Relaxed structures: amorphous Si46B30P24 oxide

A learned potential made each cell by melting and quenching, and DFT then relaxed it at 0 K.

A cell of the glass, with its volume free (B10O65P8Si15), relaxed in r2SCAN+rVV10:
98
Lattice="10.9695 0 0 0 10.9695 0 0 0 10.9695" pbc="T T T"
Si 6.436 6.975 0.28
O 2.206 7.551 0.369
O 4.198 0.531 0.495
B 3.153 1.382 0.645
O 5.051 7.841 0.561
O 6.147 5.459 0.685
B 4.908 4.733 0.899
O 10.51 7.498 0.919
O 7.247 0.81 0.952
O 7.77 7.533 1.015
O 8.808 2.798 1.106
O 0.228 4.082 1.081
Si 3.629 7.199 1.081
O 3.791 5.626 1.202
O 9.746 0.419 1.489
P 8.586 1.299 1.581
O 3.077 2.25 1.722
Si 9.165 7.012 1.665
Si 9.773 3.948 1.79
O 9.081 5.407 1.786
O 5.068 3.769 1.996
O 3.596 8.005 2.612
P 4.22 2.698 2.707
O 8.103 1.5 3.085
O 9.258 7.7 3.134
O 5 1.626 3.326
O 9.896 3.436 3.338
O 5.685 9.301 3.383
P 4.29 8.725 3.745
B 9.397 8.902 3.696
O 3.317 3.447 3.801
O 8.368 9.802 3.816
Si 8.609 2.725 3.994
O 7.393 3.833 4.082
O 1.329 0.234 4.166
O 10.659 9.218 4.235
O 3.431 9.854 4.246
Si 6.91 9.709 4.465
O 6.266 5.826 4.766
O 4.504 7.711 4.921
P 0.341 10.395 4.981
P 7.483 4.921 5.176
O 6.47 0.058 5.295
Si 3.258 2.959 5.353
O 8.723 5.62 5.429
O 6.952 8.398 5.425
Si 2.704 10.803 5.415
O 3.124 1.365 5.533
O 8.793 2.266 5.509
Si 5.929 7.183 5.593
O 10.178 0.19 5.652
O 4.838 3.309 5.821
O 1.371 9.913 6.061
O 0.377 2.506 6.244
O 2.327 3.805 6.3
Si 10.026 1.7 6.388
B 6.844 0.492 6.532
O 7.022 4.139 6.524
O 3.75 10.315 6.728
P 5.87 3.17 6.897
O 6.392 1.741 7.02
O 5.897 6.705 7.114
B 1.247 3.279 7.154
O 7.615 10.694 7.325
O 0.473 4.372 7.766
O 9.463 1.417 7.856
O 2.281 6.156 8.123
O 2.867 8.449 8.077
O 5.32 8.98 8.065
P 3.897 9.625 8.071
O 1.82 2.369 8.158
O 5.336 3.687 8.232
Si 8.793 0.052 8.422
B 3.112 7.117 8.459
Si 5.66 7.428 8.541
O 9.829 9.771 8.517
Si 1.112 5.317 8.875
O 0.639 0.224 9.03
O 4.274 6.835 9.112
B 0.039 9.997 9.222
O 3.733 10.473 9.287
O 4.568 1.723 9.415
Si 1.199 1.673 9.457
O 0.27 6.52 9.605
O 6.778 7.222 9.643
P 5.405 2.972 9.744
O 8.3 0.311 9.905
O 6.813 2.711 10.048
O 0.592 9.082 10.048
B 4.685 0.414 10.137
O 5.999 10.873 10.054
O 0.063 2.628 10.169
O 1.601 4.457 10.176
B 7.126 0.42 10.585
O 4.592 3.944 10.591
O 2.182 1.455 10.701
Si 0.657 7.631 10.729
B 0.642 3.694 10.805

A cell of the glass, with its volume free (B10O67P8Si16), relaxed in r2SCAN+rVV10:
101
Lattice="11.1325 0 0 0 11.1325 0 0 0 11.1325" pbc="T T T"
O 8.289 1.389 0.082
Si 8.204 8.552 0.123
O 8.225 10.159 0.067
B 9.691 4.414 0.181
O 9.899 5.765 0.306
Si 4.607 10.329 0.272
Si 1.032 3.137 0.385
O 10.596 3.466 0.535
O 3.126 10.868 0.589
B 7.973 0.221 0.689
O 1.354 1.692 1.033
O 1.1 7.855 0.981
O 1.918 4.324 1.111
O 4.688 2.572 1.21
O 5.119 5.089 1.345
Si 2.022 0.35 1.588
O 5.366 9.763 1.586
O 8.231 8.005 1.655
O 0.848 10.271 1.68
O 7.435 0.255 1.956
P 5.2 3.814 2.026
P 1.233 8.86 2.178
B 1.6 4.931 2.276
O 6.715 3.339 2.381
Si 6.361 10.422 2.683
O 2.259 6.048 2.762
B 8.025 8.313 2.939
O 2.477 8.763 2.924
O 2.664 0.547 3.042
O 0.549 4.406 3.012
O 11.045 8.417 3.002
O 4.448 3.723 3.412
O 7.144 9.194 3.423
O 5.525 0.112 3.778
O 8.699 2.842 3.806
P 7.385 3.673 3.792
O 8.878 7.708 3.9
O 7.528 5.106 4.034
P 10.348 7.769 4.225
Si 2.738 6.341 4.296
O 4.334 6.459 4.312
B 2.472 11.13 4.3
O 10.876 6.391 4.498
Si 0.445 4.867 4.56
O 6.43 2.911 4.789
O 1.217 10.895 4.784
O 10.523 1.315 4.918
B 4.896 10.678 4.867
Si 4.92 3.521 5.009
Si 9.682 2.63 5.127
O 1.966 5.072 5.087
O 3.563 10.813 5.081
O 2.22 7.536 5.28
O 10.585 3.954 5.378
B 5.12 6.21 5.422
O 10.55 8.699 5.431
B 0.633 0.847 5.528
O 1.627 1.928 5.574
O 3.89 2.582 5.741
O 5.67 9.905 5.694
O 5.152 4.904 5.835
O 5.68 7.229 6.12
B 2.636 2.393 6.322
O 8.671 2.666 6.402
Si 5.342 8.714 6.717
Si 2.466 7.908 6.838
O 0.295 0.392 6.947
P 10.757 8.381 7.041
O 3.758 8.809 7.069
O 1.112 8.719 7.234
O 10.275 7.05 7.347
O 8.927 0.454 7.394
O 6.612 1.475 7.36
P 8.03 1.752 7.487
O 2.472 2.719 7.633
O 10.029 9.555 7.718
O 2.627 6.625 7.82
P 10.363 0.007 7.951
O 6.159 8.879 8.104
O 8.476 2.465 8.797
Si 2.782 3.173 9.121
Si 3.474 6.201 9.15
O 3.507 4.615 9.199
O 4.953 6.819 9.162
O 10.582 0.324 9.348
Si 5.685 8.221 9.511
O 3.764 2.138 9.875
O 1.626 9.066 9.923
O 1.4 3.206 9.954
O 0.368 6.795 10.064
Si 7.893 2.645 10.31
O 6.298 2.861 10.25
O 4.635 9.194 10.272
O 2.73 6.828 10.492
P 1.494 7.763 10.538
O 6.957 7.957 10.454
O 9.568 7.987 10.596
B 10.25 6.829 10.69
Si 5.049 2.037 10.807
O 8.482 4.039 10.842
O 5.474 0.484 10.916

A cell of the glass, with its volume free (B10O65P8Si15), relaxed in r2SCAN+rVV10:
98
Lattice="11.1643 0 0 0 11.1643 0 0 0 11.1643" pbc="T T T"
Si 8.525 0.531 0.046
O 7.957 2.096 0.08
O 4.584 4.119 0.081
O 10.492 7.656 0.065
O 5.823 8.83 0.148
O 2.295 9.976 0.102
Si 0.656 6.827 0.372
B 6.198 10.113 0.39
Si 5.039 5.562 0.474
O 3.767 6.539 1.036
Si 4.637 1.152 1.092
O 5.351 10.868 1.138
O 9.578 0.199 1.191
O 9.495 4.485 1.259
O 3.111 0.818 1.596
Si 2.28 10.567 1.596
O 1.127 6.891 1.925
O 5.441 2.184 2.109
O 5.617 5.718 2.095
O 0.759 10.666 2.121
P 4.382 6.613 2.47
Si 10.359 10.874 2.487
O 3.013 9.499 2.582
O 4.834 8.013 2.885
O 9.633 9.54 3.056
O 7.257 0.768 3.23
B 0.647 6.984 3.192
B 4.154 9.209 3.231
P 6.197 1.749 3.413
O 10.461 7.102 3.435
O 3.525 5.987 3.529
O 10.351 0.824 3.671
Si 9.54 8.255 4.01
O 6.685 3.067 4.123
O 4.719 9.935 4.203
O 4.971 1.363 4.291
O 1.453 7.032 4.269
O 8.078 7.653 4.324
B 2.659 6.488 4.687
B 10.446 0.722 5.001
Si 4.454 0.066 5.131
O 4.53 4.034 5.203
O 6.883 5.376 5.163
O 2.885 0.32 5.348
O 2.372 2.718 5.438
Si 6.152 3.979 5.354
O 3.391 7.481 5.442
O 2.379 5.242 5.462
Si 7.234 6.918 5.494
O 10.112 8.809 5.506
O 5.843 7.751 5.583
O 9.395 0.027 5.703
O 0.302 1.178 5.733
P 3.105 3.973 5.8
Si 1.806 1.08 6.33
O 5.386 0.037 6.425
P 4.556 7.484 6.463
P 9.651 9.902 6.495
O 6.467 3.321 6.822
O 8.042 6.957 6.891
O 4.375 8.869 7.143
O 8.357 9.49 7.194
O 4.711 6.29 7.295
O 3.312 3.96 7.368
O 1.754 10.89 7.355
O 10.702 10.088 7.548
B 5.207 0.471 7.745
O 4.122 1.63 7.672
O 1.734 2.09 7.76
B 0.882 10.119 7.987
Si 8.174 8.053 8.082
O 6.422 1.209 8.22
P 3.099 2.619 8.189
P 6.569 2.722 8.247
B 4.315 9.422 8.417
O 8.025 3.023 8.673
O 4.796 10.658 8.676
O 6.779 8.173 8.898
O 1.135 9.326 9.033
O 9.406 7.859 9.053
O 5.601 3.42 9.178
O 3.685 8.704 9.383
O 3.208 3.045 9.622
O 9.352 0.866 9.784
Si 8.906 2.443 9.942
Si 2.256 8.858 10.103
O 10.123 3.469 10.17
O 9.323 5.777 10.195
B 4.585 3.075 10.289
B 9.36 7.277 10.424
Si 6.705 7.748 10.483
O 5.926 6.319 10.571
O 1.861 7.402 10.638
O 4.797 1.787 10.805
P 10.052 4.768 11.107
O 0.399 5.247 11.13
O 8.155 7.667 11.113
O 7.387 10.584 11.066

A cell of the glass, with its volume free (B10O65P8Si15), relaxed in r2SCAN+rVV10:
98
Lattice="11.05 0 0 0 11.05 0 0 0 11.05" pbc="T T T"
O 9.745 8.81 0.22
O 0.693 5.797 0.332
P 3.478 0.732 0.567
O 5.693 3.598 0.691
O 8.126 6.761 0.966
O 4.843 0.853 1.051
B 10.746 8.828 1.151
O 0.659 9.775 1.163
O 7.731 0.304 1.516
O 9.906 4.925 1.503
B 0.152 5.303 1.512
O 2.378 0.562 1.649
Si 8.591 5.688 2.082
O 10.759 7.837 2.122
Si 6.218 3.639 2.212
O 7.498 4.586 2.329
Si 1.424 10.514 2.394
O 0.953 5.171 2.617
O 6.585 2.256 2.918
Si 7.612 1.016 2.969
O 0.477 2.734 2.954
O 5.053 4.391 3.101
O 8.774 9.124 3.24
O 2.461 9.606 3.236
O 0.292 0.011 3.379
O 8.967 6.485 3.433
Si 9.781 7.885 3.426
O 9.092 1.514 3.475
P 0.656 3.995 3.659
O 7.074 10.95 4.017
Si 10.257 0.758 4.336
O 3.887 8.177 4.428
B 3.057 9.292 4.414
O 10.497 4.482 4.518
O 1.892 4.104 4.592
P 4.981 4.807 4.585
Si 8.162 9.882 4.565
O 3.885 5.842 4.679
B 3.231 7.047 4.75
O 10.64 8.091 4.752
O 1.907 7.008 5.011
O 6.295 5.303 5.078
O 9.425 10.688 5.197
O 4.394 3.56 5.308
O 0.074 1.6 5.424
O 7.552 8.706 5.445
O 2.834 9.939 5.588
Si 2.806 3.371 5.725
O 2.415 1.832 5.821
Si 0.618 7.495 5.847
Si 9.98 5.006 5.999
B 1.208 1.215 6.086
O 8.446 5.339 6.055
B 7.094 5.647 6.405
O 10.913 6.231 6.493
B 7.145 8.267 6.675
O 6.866 6.97 6.881
O 0.976 8.633 6.917
O 1.201 0.221 7.01
O 10.346 3.809 7.031
Si 2.002 9.872 6.986
O 2.619 4.151 7.1
O 6.487 4.74 7.383
O 7.183 2.26 7.472
O 3.122 6.828 7.671
O 7.037 9.241 7.653
P 6.99 3.527 8.165
O 2.945 9.702 8.314
B 2.494 3.931 8.43
Si 9.87 3.505 8.52
O 4.44 0.679 8.677
O 10.129 1.943 8.751
O 1.913 2.754 8.838
O 8.373 4.02 8.847
O 10.561 10.487 9.013
P 2.794 6.501 9.064
O 1.003 6.587 9.074
Si 6.781 9.396 9.226
P 4.014 10.429 9.184
O 2.795 4.898 9.339
O 6.003 3.554 9.405
O 5.148 9.393 9.459
O 10.81 4.406 9.562
P 10.536 0.73 9.663
O 7.513 8.135 9.941
O 7.369 10.718 9.943
B 1.914 2.005 9.957
P 0.038 5.869 9.974
O 9.731 6.585 9.953
O 0.854 1.199 10.293
O 3.215 7.198 10.271
B 6.314 3.059 10.65
O 3.256 10.554 10.608
O 3.001 1.996 10.804
O 7.342 2.179 10.78
Si 8.74 7.626 10.81
O 9.564 0.861 10.873
Si 7.932 0.706 11.029

A cell of the glass, with its volume free (B10O67P8Si16), relaxed in r2SCAN+rVV10:
101
Lattice="11.2029 0 0 0 11.2029 0 0 0 11.2029" pbc="T T T"
B 10.091 5.277 0.049
O 6.951 5.908 0.106
O 2.427 0.041 0.312
Si 7.988 3.682 0.502
O 0.001 5.877 0.543
P 3.862 10.638 0.567
B 5.29 3.239 0.706
Si 0.895 0.065 0.847
O 8.81 2.339 0.939
O 9.124 4.807 0.86
B 4.518 7.983 0.939
O 3.611 9.134 0.865
O 0.17 1.509 0.98
O 4.489 2.214 1.109
O 6.547 3.417 1.205
O 3.892 6.756 1.225
Si 8.457 10.13 1.212
O 9.049 8.63 1.506
O 9.48 0.023 1.795
Si 9.934 1.587 1.759
B 2.851 6.229 1.834
O 4.21 0.054 2.02
O 2.95 4.852 2.107
Si 0.281 6.119 2.122
O 5.492 8.248 2.121
O 7.121 10.371 2.093
B 4.51 1.405 2.173
O 1.705 6.903 2.184
O 0.82 10.465 2.241
B 9.801 8.238 2.59
O 2.049 2.544 2.67
O 10.284 6.966 2.739
O 0.567 4.654 2.828
P 1.992 3.969 2.969
O 10.075 2.17 3.262
O 4.901 1.874 3.388
B 6.859 10.627 3.377
O 7.247 4.927 3.509
P 5.286 8.504 3.572
O 10.103 9.156 3.558
Si 0.198 10.1 3.705
O 3.848 8.927 3.873
O 7.118 0.601 4.009
O 6.205 9.627 4.119
O 2.429 4.291 4.448
O 5.619 7.26 4.404
O 1.39 9.293 4.428
O 10.986 0.154 4.616
Si 5.951 1.585 4.567
Si 10.597 1.714 4.728
P 7.242 4.381 4.851
Si 2.833 9.688 4.94
O 2.975 0.084 4.988
O 6.549 2.984 5.086
O 0.647 2.569 5.244
O 8.634 4.126 5.486
B 3.732 1.048 5.587
O 5.099 0.865 5.739
Si 2.006 3.272 5.674
O 9.472 1.937 5.884
O 6.429 5.267 5.897
O 3.199 2.231 5.965
Si 5.798 6.748 5.958
B 8.827 3.034 6.359
O 3.231 9.15 6.388
O 4.319 6.756 6.637
O 6.741 7.797 6.747
O 0.416 8.081 6.658
O 1.828 4.199 6.954
O 10.45 5.137 7.407
Si 3.695 8.04 7.443
O 8.238 3.065 7.562
P 0.834 8.046 8.041
B 2.172 4.413 8.237
Si 6.499 8.525 8.193
O 2.354 7.64 8.3
O 4.882 8.672 8.332
O 7.286 9.906 8.319
O 5.831 3.209 8.605
O 3.431 4.255 8.667
P 10.983 5.465 8.713
O 0.698 9.382 8.838
O 0.692 0.712 8.852
Si 7.369 2.704 8.854
O 9.708 10.619 8.902
O 0.051 7.039 8.974
O 1.184 4.861 9.115
O 7.581 1.125 9.172
O 5.36 5.866 9.304
P 0.001 10.73 9.326
Si 8.125 10.831 9.346
Si 4.866 4.283 9.361
O 7.098 7.546 9.361
O 10.023 5.122 9.876
O 7.858 3.562 10.104
P 6.203 6.72 10.36
O 4.837 10.952 10.738
O 4.761 3.99 10.916
O 5.313 7.841 10.942
O 8.071 10.309 10.87
O 0.021 10.47 10.875

A cell of the glass, with its volume free (B10O65P8Si15), relaxed in r2SCAN+rVV10:
98
Lattice="10.9347 0 0 0 10.9347 0 0 0 10.9347" pbc="T T T"
B 2.528 10.089 0.146
O 5.027 4.837 0.219
O 0.683 5.362 0.44
O 9.861 7.122 0.437
O 1.18 10.405 0.396
O 3.411 0.41 0.546
Si 5.794 6.24 0.514
O 7.363 6.012 0.78
O 2.864 6.564 0.831
B 6.841 1.279 0.857
O 5.501 1.722 0.91
O 3.02 9.03 1.038
Si 10.803 6.387 1.631
O 0.874 7.788 1.58
O 9.744 10.327 1.695
Si 0.4 10.732 1.746
O 7.727 1.688 1.779
P 2.413 7.855 1.801
O 5.177 6.799 1.921
O 0.532 1.39 2.095
Si 7.896 5.56 2.25
B 8.188 2.896 2.272
O 7.425 4.002 2.254
O 9.441 5.902 2.466
O 9.475 3.034 2.671
O 0.879 5.728 2.867
B 9.07 10.607 2.859
O 0.92 9.958 3.08
B 5.624 6.484 3.175
O 2.891 7.687 3.158
O 7.972 9.863 3.207
Si 10.472 1.925 3.258
O 6.952 6.255 3.394
O 9.547 0.646 3.723
O 4.437 2.909 4.034
O 5.491 9.928 4.042
O 3.179 10.296 4.114
B 1.051 5.752 4.182
O 4.783 6.32 4.261
O 0.367 2.608 4.464
Si 7.029 9.823 4.518
Si 1.638 10.029 4.512
B 4.409 10.609 4.499
O 2.37 5.495 4.718
O 0.075 5.929 5.113
O 7.689 2.797 5.189
P 3.62 6.199 5.243
P 4.176 2.228 5.295
O 7.204 8.425 5.332
O 1.084 0.336 5.419
O 4.59 0.733 5.386
O 8.841 5.022 5.357
O 1.369 8.704 5.356
O 7.391 0.075 5.555
B 9.751 6.069 5.552
Si 1.154 1.908 5.707
O 2.697 2.392 5.794
O 3.36 7.496 5.948
P 8.066 3.892 6.064
O 9.321 7.17 6.216
O 4.215 5.237 6.325
O 4.978 2.742 6.544
B 2.11 8.207 6.461
Si 8.068 8.085 6.662
O 6.836 4.595 6.798
O 9.47 1.067 6.915
Si 8.171 0.095 6.95
O 0.403 2.58 7.01
Si 5.26 4.24 7.051
O 1.293 7.292 7.248
O 9.01 3.514 7.286
O 2.718 9.295 7.296
O 8.629 9.502 7.266
P 9.988 2.302 7.733
O 7.101 7.431 7.807
O 7.227 0.697 8.128
O 1.952 0.635 8.173
P 2.062 10.134 8.429
O 4.913 4.254 8.624
Si 0.574 7.768 8.584
O 0.663 9.397 8.673
O 10.021 7.31 8.977
O 9.999 2.221 9.177
O 6.135 9.49 9.175
Si 6.786 8.018 9.298
Si 6.451 0.097 9.39
O 5.003 0.886 9.532
O 2.87 9.769 9.72
O 1.543 7.139 9.785
O 2.675 4.953 9.895
Si 4.128 4.198 10.013
O 5.676 7.136 10.106
O 8.141 8.132 10.142
B 9.363 7.505 10.208
O 3.675 2.699 10.484
P 1.888 5.993 10.706
O 7.203 0.43 10.791
P 4.352 1.369 10.85
